Relaxed surfaces of K3Cu2O5 (Cmmm)

Miller indices refer to the conventional cell with roughly a = 15.4 Å, b = 5.4 Å, c = 4.3 Å. A slab's termination, or an adsorbate's site, needn't be the most stable one. Unless it was free, the lattice is the bulk crystal's, which may come from another functional.

A (100) slab (8 Cu, 12 K and 20 O atoms), relaxed in r2SCAN+U with the first 16 atoms held:
40
Lattice="4.3046 0 0 0 10.806 0 0 0 29.5216" pbc="T T F"
K 2.152 2.702 12.152
K 2.152 8.105 12.152
K 0 0 13.891
O 0 2.702 13.891
K 0 5.403 13.891
O 0 8.105 13.891
K 2.152 2.702 15.63
K 2.152 8.105 15.63
O 0 1.356 16.589
O 0 4.047 16.589
O 0 6.759 16.589
O 0 9.45 16.589
Cu 0 0 17.796
Cu 0 2.702 17.836
Cu 0 5.403 17.796
Cu 0 8.105 17.836
K 2.152 0 7.805
K 2.152 5.403 7.805
O 0 1.322 8.737
O 0 4.081 8.737
O 0 6.725 8.737
O 0 9.484 8.737
Cu 0 2.701 9.928
Cu 0 8.105 9.928
Cu 0 0 9.997
Cu 0 5.403 9.997
O 0 1.367 11.19
O 0 4.036 11.19
O 0 6.77 11.19
O 0 9.439 11.19
O 0 1.342 19.042
O 0 4.061 19.042
O 0 6.745 19.042
O 0 9.464 19.042
K 2.152 5.401 20.173
K 2.152 10.804 20.173
K 0 2.701 21.352
K 0 8.104 21.352
O 0 5.399 21.789
O 0 10.802 21.789

A (401) slab (16 Cu, 24 K and 40 O atoms), relaxed in r2SCAN+U with the first 40 atoms held:
80
Lattice="10.806 0 0 2.7015 11.651 0 0 0 26.075" pbc="T T F"
O 1.356 0.291 10.68
O 4.047 0.291 10.68
O 6.759 0.291 10.68
O 9.45 0.291 10.68
K 2.702 2.527 11.422
K 8.105 2.527 11.422
O 2.702 5.289 11.587
K 5.403 5.289 11.587
O 8.105 5.289 11.587
K 10.806 5.289 11.587
Cu 2.702 11.128 11.573
Cu 5.403 11.102 11.602
Cu 8.105 11.128 11.573
Cu 10.806 11.102 11.602
K 2.702 8.052 11.752
K 8.105 8.052 11.752
O 4.047 10.288 12.494
O 6.759 10.288 12.494
O 9.45 10.288 12.494
O 12.162 10.288 12.494
O 1.356 3.472 13.581
O 4.047 3.472 13.581
O 6.759 3.472 13.581
O 9.45 3.472 13.581
K 2.702 5.708 14.323
K 8.105 5.708 14.323
Cu 2.702 2.631 14.502
Cu 8.105 2.631 14.502
Cu 5.403 2.658 14.473
Cu 10.806 2.658 14.473
O 2.702 8.47 14.488
K 5.403 8.47 14.488
O 8.105 8.47 14.488
K 10.806 8.47 14.488
K 2.702 11.232 14.653
K 8.105 11.232 14.653
O 1.346 1.818 15.395
O 4.057 1.818 15.395
O 6.749 1.818 15.395
O 9.46 1.818 15.395
O 4.053 9.053 8.162
O 6.748 9.051 8.159
O 9.456 9.053 8.162
O 12.151 9.051 8.159
K 5.402 11.152 8.369
K 10.805 11.153 8.369
O 8.103 2.35 8.649
O 2.7 2.349 8.65
K 2.7 5.022 8.836
K 8.103 5.022 8.836
Cu 2.699 8.066 8.823
Cu 8.102 8.066 8.823
K 5.402 1.512 8.87
K 10.805 1.512 8.87
Cu 5.4 8.043 8.851
Cu 10.803 8.044 8.851
O 4.048 7.052 9.57
O 6.753 7.05 9.569
O 9.451 7.052 9.57
O 12.156 7.05 9.569
O 4.053 6.709 16.506
O 6.758 6.708 16.505
O 9.456 6.709 16.506
O 12.162 6.708 16.505
K 2.702 0.597 17.205
K 8.106 0.597 17.205
Cu 5.406 5.716 17.224
Cu 10.809 5.716 17.224
K 2.703 8.738 17.238
K 8.106 8.738 17.239
Cu 2.704 5.694 17.252
Cu 8.107 5.694 17.252
O 2.703 11.411 17.425
O 8.106 11.409 17.426
K 5.404 2.607 17.706
K 10.807 2.607 17.706
O 1.35 4.707 17.913
O 4.058 4.709 17.916
O 6.753 4.707 17.913
O 9.461 4.709 17.916

A (201) slab (12 Cu, 18 K and 30 O atoms), relaxed in r2SCAN+U with the first 20 atoms held:
60
Lattice="9.3518 0 0 -3.1216 10.3453 0 0 0 25.8322" pbc="T T F"
K 6.59 1.988 11.554
O 5.81 4.575 11.554
K 5.029 7.161 11.554
O 4.249 9.747 11.554
K 3.359 3.835 12.606
K 1.798 9.008 12.606
O -0.105 1.374 12.852
O -0.889 3.97 12.852
O -1.666 6.547 12.852
O -2.45 9.142 12.852
Cu 0.516 2.978 13.432
Cu -1.044 8.15 13.432
Cu 1.33 0.401 13.451
Cu -0.231 5.574 13.451
O 1.952 2.005 14.032
O 1.175 4.582 14.032
O 0.391 7.178 14.032
O -0.386 9.755 14.032
K 6.279 4.716 14.278
K 4.718 9.889 14.278
K -0.023 2.815 7.625
K -1.584 7.988 7.625
O 7.464 5.076 7.877
O 5.904 10.248 7.877
K 5.288 4.417 8.886
K 3.727 9.59 8.886
O 1.874 1.974 9.161
O 1.093 4.565 9.161
O 0.314 7.147 9.161
O -0.468 9.738 9.161
Cu 3.331 1.005 9.667
Cu 2.514 3.581 9.697
Cu 1.77 6.178 9.667
Cu 0.953 8.753 9.697
O 4.762 0.029 10.218
O 3.984 2.61 10.218
O 3.202 5.202 10.218
O 2.423 7.783 10.218
K 0.449 0.135 10.494
K -1.112 5.308 10.494
K 4.441 1.34 15.293
K 2.881 6.513 15.293
O 3.816 3.974 15.372
O 2.256 9.146 15.372
K 1.383 3.239 16.342
K -0.177 8.412 16.342
O 7.19 0.751 16.73
O 6.406 3.35 16.731
O 5.629 5.924 16.73
O 4.845 8.523 16.73
Cu 7.892 2.381 17.158
Cu 7.158 4.981 17.152
Cu 6.331 7.554 17.158
Cu 5.597 10.154 17.152
O 0.045 1.434 17.538
O -0.73 4.002 17.539
O -1.516 6.607 17.538
O -2.291 9.175 17.538
K 4.386 4.145 17.957
K 2.826 9.318 17.957

A (001) slab (12 Cu, 18 K and 30 O atoms), relaxed in r2SCAN+U with the first 24 atoms held:
60
Lattice="8.3021 0 0 -3.5163 10.2179 0 0 0 28.4739" pbc="T T F"
K 1.644 0.566 12.085
K 4.9 4.543 12.085
K -0.114 5.675 12.085
K 3.141 9.652 12.085
O 0 0 14.237
O 5.313 0.395 14.237
Cu 3.73 1.284 14.237
O 2.113 2.15 14.237
K -0.879 2.554 14.237
O 4.431 2.959 14.237
Cu 2.814 3.825 14.237
O 1.231 4.714 14.237
O -1.758 5.109 14.237
O 3.555 5.504 14.237
Cu 1.972 6.393 14.237
O 0.355 7.259 14.237
K -2.637 7.663 14.237
O 2.673 8.067 14.237
Cu 1.055 8.934 14.237
O -0.527 9.823 14.237
K 1.644 0.566 16.389
K 4.9 4.543 16.389
K -0.114 5.675 16.389
K 3.141 9.652 16.389
K 1.296 0.443 8.076
K -0.463 5.552 8.076
O 2.154 2.169 9.648
O 1.277 4.719 9.647
O 0.396 7.278 9.648
O -0.482 9.828 9.647
Cu 3.756 1.289 9.796
Cu 2.863 3.839 9.771
Cu 1.998 6.398 9.796
Cu 1.105 8.947 9.771
O 5.329 0.399 9.941
K 6.998 2.407 9.875
O 4.448 2.958 9.945
O 3.571 5.508 9.941
K 5.24 7.516 9.875
O 2.689 8.067 9.945
O 0.002 0 10.16
O -1.756 5.109 10.16
O 8.3 0 18.314
O 6.542 5.109 18.314
O 2.097 2.151 18.529
O 1.215 4.71 18.532
O 0.338 7.26 18.529
O -0.543 9.819 18.532
K -0.454 2.702 18.599
K -2.212 7.811 18.599
Cu 3.681 1.271 18.703
Cu 2.788 3.82 18.678
Cu 1.923 6.379 18.703
Cu 1.03 8.929 18.678
O 5.267 0.39 18.827
O 4.39 2.94 18.825
O 3.509 5.499 18.827
O 2.632 8.049 18.825
K 5.248 4.666 20.398
K 3.49 9.774 20.398
